Relaxed point defects in CoSn2 (C2/m)

Each is one defect in a periodic cell, named by the atoms that it adds and removes. Nearby atoms may have rearranged, and its site needn't be the most stable one. Unless it was free, the lattice is the bulk crystal's, which may come from another functional.

One Co vacancy (Co17Sn36, net moment 10.9 μB), relaxed in r2SCAN:
53
Lattice="-4.6846 0 8.077 1.6834 0 16.0862 2.5251 13.072 24.1293" pbc="T T T"
Sn -0.395 0 2.376
Co -2.342 0 4.039
Co -0.244 0 6.695
Sn 0.842 1.862 8.043
Sn -2.292 0 8.236
Sn 0.417 4.358 10.524
Co -2.558 0 10.765
Sn -2.589 2.472 10.76
Sn -0.042 0 10.911
Sn -2.959 0 13.253
Co -0.444 0 13.398
Sn -0.412 2.472 13.403
Co 0.675 4.324 14.732
Sn -0.709 0 15.927
Sn 1.683 2.329 16.086
Sn 1.683 6.209 16.086
Co 1.683 8.708 16.086
Sn -1.304 4.345 16.251
Co -2.757 0 17.468
Sn 1.258 8.714 18.567
Co -1.789 4.365 18.687
Sn -1.695 1.893 18.775
Sn -1.748 6.841 18.777
Sn 0.722 4.355 19.031
Co -0.659 8.707 20.125
Sn -2.04 4.355 21.219
Sn 0.378 1.893 21.474
Sn 0.43 6.841 21.472
Co 0.471 4.365 21.563
Sn -2.606 0 21.788
Co 1.517 8.748 22.775
Sn -0.013 4.345 23.998
Co 2.525 4.364 24.129
Sn 2.525 6.863 24.129
Sn 2.525 10.743 24.129
Sn -0.463 8.727 24.295
Co -1.993 4.324 25.517
Co -0.947 8.707 26.73
Sn -0.906 6.232 26.82
Sn -0.854 11.18 26.818
Sn 1.564 8.717 27.074
Co 0.183 4.365 28.168
Sn -1.198 8.717 29.262
Sn 1.272 6.232 29.515
Sn 1.219 11.18 29.517
Co 1.313 8.707 29.606
Sn -1.735 4.358 29.725
Sn 0.828 8.727 32.041
Sn 3.367 11.21 32.172
Co -1.151 8.748 33.56
Sn -0.064 10.6 34.889
Sn 2.113 10.6 37.532
Sn -0.893 8.714 37.769

One Sn vacancy (Co18Sn35, net moment 12 μB), relaxed in r2SCAN:
53
Lattice="-4.6846 0 8.077 1.6834 0 16.0862 2.5251 13.072 24.1293" pbc="T T T"
Sn -0.458 0.044 2.457
Co -0.155 0.005 6.666
Sn 0.842 1.871 8.043
Co 0.842 4.346 8.043
Sn -2.159 0.049 8.165
Sn 0.437 4.342 10.543
Co -2.667 0.015 10.596
Sn -2.609 2.485 10.668
Sn -0.156 0.029 11.016
Sn -2.845 0.029 13.148
Sn -0.392 2.485 13.496
Co -0.334 0.015 13.567
Co 0.544 4.461 14.66
Sn -0.842 0.049 15.998
Sn 1.683 6.175 16.086
Co 1.683 8.705 16.086
Sn -1.284 4.286 16.294
Co -2.847 0.005 17.497
Sn 1.259 8.718 18.564
Sn -1.759 1.861 18.815
Co -1.713 4.338 18.801
Sn -1.715 6.818 18.81
Sn 0.821 4.29 18.926
Sn -2.138 4.29 21.323
Sn 0.441 1.861 21.434
Co 0.395 4.338 21.448
Sn 0.397 6.818 21.44
Sn -2.544 0.044 21.706
Co 1.488 8.686 22.745
Sn -0.034 4.286 23.955
Sn 2.525 6.826 24.129
Sn 2.525 10.537 24.129
Co 2.525 12.999 24.129
Sn -0.474 8.703 24.294
Co -1.862 4.461 25.589
Co -0.946 8.749 26.736
Sn -0.899 11.205 26.831
Sn -0.85 6.292 26.867
Sn 1.567 8.736 27.071
Co 0.183 4.362 28.168
Co 0.183 13.064 28.168
Sn -1.201 8.736 29.264
Sn 1.215 6.292 29.468
Sn 1.265 11.205 29.504
Co 1.312 8.749 29.6
Sn -1.755 4.342 29.706
Sn 0.84 8.703 32.042
Sn 3.367 11.203 32.172
Co -1.122 8.686 33.591
Sn -0.055 10.616 34.863
Co 1.024 8.733 36.211
Sn 2.104 10.616 37.559
Sn -0.894 8.718 37.772
